Relaxed structures: R3m GeTe(11-20) on R-3m Sb2Te2Se(0001)

3 cells of GeTe(11-20) on 5 of Sb2Te2Se(0001), with [1-10-1] along [1-210]; the film is strained by +3.2% and −4.9% in the plane and +1.8% along its normal. The learned potential PET-MAD placed the film on the substrate, for up to three pairs of terminations. DFT then relaxed up to 6 Å on each side of the interface, with the rest of the substrate held and the rest of the film rigid, and the same atoms of each slab alone.

The interface (33 Ge, 30 Sb, 15 Se and 63 Te atoms), relaxed in r2SCAN+rVV10:
141
Lattice="4.1991 0 0 -2.0995 18.1825 0 0 0 67.2" pbc="T T F"
Te 0.005 -0.001 7.626
Te 2.104 3.635 7.626
Te 0.005 7.272 7.626
Te 2.105 10.908 7.626
Te 0.005 14.545 7.626
Sb 2.103 1.213 9.349
Sb 0.004 4.85 9.349
Sb 2.103 8.486 9.349
Sb 0.004 12.123 9.349
Sb 2.103 15.759 9.349
Se 0.006 2.427 11.146
Se 2.105 6.063 11.146
Se 0.006 9.7 11.146
Se 2.105 13.336 11.146
Se 0.006 16.973 11.146
Sb 0 0 12.94
Sb 2.099 3.636 12.94
Sb 0 7.273 12.94
Sb 2.099 10.909 12.94
Sb 0 14.546 12.94
Te 2.099 1.212 14.674
Te 0 4.849 14.674
Te 2.1 8.485 14.674
Te 0 12.122 14.674
Te 2.099 15.758 14.674
Te 0 2.424 17.783
Te 2.099 6.061 17.783
Te 0 9.697 17.783
Te 2.099 13.334 17.783
Te 0 16.97 17.783
Sb 0 0 19.517
Sb 2.099 3.636 19.517
Sb 0 7.273 19.517
Sb 2.099 10.909 19.517
Sb 0 14.546 19.517
Se 2.099 1.212 21.299
Se 0 4.849 21.299
Se 2.1 8.485 21.299
Se 0 12.122 21.299
Se 2.099 15.758 21.299
Sb 0 2.424 23.08
Sb 2.099 6.061 23.08
Sb 0 9.697 23.08
Sb 2.099 13.334 23.08
Sb 0 16.97 23.08
Te 0 0 24.814
Te 2.099 3.636 24.814
Te 0 7.273 24.814
Te 2.099 10.909 24.814
Te 0 14.546 24.814
Te 2.099 1.212 27.924
Te 0 4.849 27.924
Te 2.1 8.485 27.924
Te 0 12.122 27.924
Te 2.099 15.758 27.924
Sb 0 2.424 29.658
Sb 2.099 6.061 29.658
Sb 0 9.697 29.658
Sb 2.099 13.334 29.658
Sb 0 16.97 29.658
Se 0.014 7.268 31.447
Se 0.009 14.527 31.423
Se 0 0.025 31.455
Se 2.083 3.635 31.452
Se 2.082 10.931 31.46
Sb 2.093 1.197 33.238
Sb -0.012 4.863 33.232
Sb 2.081 8.475 33.238
Sb -0.009 12.117 33.236
Sb 2.098 15.754 33.23
Te -0.002 2.434 34.99
Te 2.07 6.081 34.969
Te 0.019 9.686 34.983
Te 2.068 13.367 34.977
Te 0.018 16.946 34.962
Te -0.258 5.385 38.218
Te -1.017 11.481 38.202
Te -1.758 17.572 38.193
Ge -0.501 8.056 38.318
Ge -1.191 14.149 38.316
Ge 0.181 2.048 38.391
Ge 1.265 11.256 40.138
Ge 0.553 17.319 40.14
Ge 2.003 5.183 40.152
Te 1.496 8.42 40.201
Te 0.816 14.481 40.208
Te 2.208 2.354 40.274
Te -0.929 11.447 42.442
Te -1.653 17.513 42.432
Ge 0.367 2.021 42.535
Te -0.206 5.386 42.453
Ge -0.31 8.073 42.526
Ge -1.014 14.135 42.522
Te 2.267 2.338 44.553
Ge 2.198 5.114 44.554
Te 1.567 8.399 44.553
Ge 1.498 11.175 44.554
Te 0.868 14.459 44.553
Ge 0.798 17.236 44.554
Ge 0.448 2.084 46.681
Te -0.182 5.368 46.679
Ge -0.252 8.145 46.681
Te -0.882 11.429 46.679
Ge -0.951 14.206 46.681
Te -1.582 17.49 46.679
Te 2.267 2.338 48.806
Ge 2.198 5.114 48.807
Te 1.567 8.399 48.806
Ge 1.498 11.175 48.807
Te 0.868 14.459 48.806
Ge 0.798 17.236 48.807
Ge 0.448 2.084 50.934
Te -0.182 5.368 50.933
Ge -0.252 8.145 50.934
Te -0.882 11.429 50.933
Ge -0.951 14.206 50.934
Te -1.582 17.49 50.933
Te 2.267 2.338 53.06
Ge 2.198 5.114 53.061
Te 1.567 8.399 53.06
Ge 1.498 11.175 53.061
Te 0.868 14.459 53.06
Ge 0.798 17.236 53.061
Ge 0.404 1.999 55.085
Te -0.191 5.358 55.146
Ge -0.296 8.06 55.085
Te -0.89 11.418 55.146
Ge -0.995 14.121 55.085
Te -1.59 17.479 55.146
Te 2.226 2.365 57.415
Te 1.526 8.426 57.415
Te 0.826 14.487 57.415
Ge 1.995 5.208 57.588
Ge 1.295 11.269 57.588
Ge 0.595 17.33 57.588
Ge 0.206 2.052 59.258
Ge -0.493 8.113 59.258
Ge -1.193 14.174 59.258
Te -0.252 5.409 59.509
Te -0.952 11.47 59.509
Te -1.652 17.531 59.509

The strained slab of R3m GeTe(11-20) alone (33 Ge and 33 Te atoms), relaxed in r2SCAN+rVV10:
66
Lattice="4.1991 0 0 -2.0995 18.1825 0 0 0 34.56" pbc="T T F"
Te -0.359 5.466 6.642
Te -1.059 11.527 6.642
Te -1.759 17.588 6.642
Ge 0.157 2.057 6.852
Ge -0.543 8.118 6.852
Ge -1.243 14.179 6.852
Ge 1.924 5.228 8.578
Ge 1.224 11.289 8.578
Ge 0.524 17.35 8.578
Te 2.172 2.385 8.716
Te 1.472 8.446 8.716
Te 0.772 14.507 8.716
Te -0.284 5.421 10.897
Te -0.984 11.482 10.896
Te -1.684 17.543 10.897
Ge 0.333 2.043 11.009
Ge -0.367 8.104 11.009
Ge -1.067 14.165 11.009
Te 2.226 2.361 13.025
Ge 2.157 5.137 13.026
Te 1.526 8.422 13.025
Ge 1.457 11.198 13.026
Te 0.826 14.482 13.025
Ge 0.757 17.259 13.026
Ge 0.407 2.107 15.153
Te -0.223 5.391 15.152
Ge -0.293 8.168 15.153
Te -0.923 11.452 15.152
Ge -0.993 14.229 15.153
Te -1.623 17.513 15.152
Te 2.226 2.361 17.279
Ge 2.157 5.137 17.28
Te 1.526 8.422 17.279
Ge 1.457 11.198 17.28
Te 0.826 14.482 17.279
Ge 0.757 17.259 17.28
Ge 0.407 2.107 19.407
Te -0.223 5.391 19.405
Ge -0.293 8.168 19.407
Te -0.923 11.452 19.405
Ge -0.993 14.229 19.407
Te -1.623 17.513 19.405
Te 2.226 2.361 21.532
Ge 2.157 5.137 21.533
Te 1.526 8.422 21.532
Ge 1.457 11.198 21.533
Te 0.826 14.482 21.532
Ge 0.757 17.259 21.533
Ge 0.363 2.022 23.558
Te -0.232 5.381 23.619
Ge -0.337 8.083 23.558
Te -0.931 11.442 23.619
Ge -1.037 14.144 23.558
Te -1.631 17.503 23.619
Te 2.185 2.389 25.887
Te 1.485 8.449 25.887
Te 0.785 14.51 25.887
Ge 1.954 5.231 26.06
Ge 1.254 11.292 26.06
Ge 0.554 17.353 26.06
Ge 0.165 2.075 27.73
Ge -0.534 8.136 27.73
Ge -1.234 14.197 27.73
Te -0.293 5.432 27.981
Te -0.993 11.493 27.981
Te -1.693 17.554 27.981
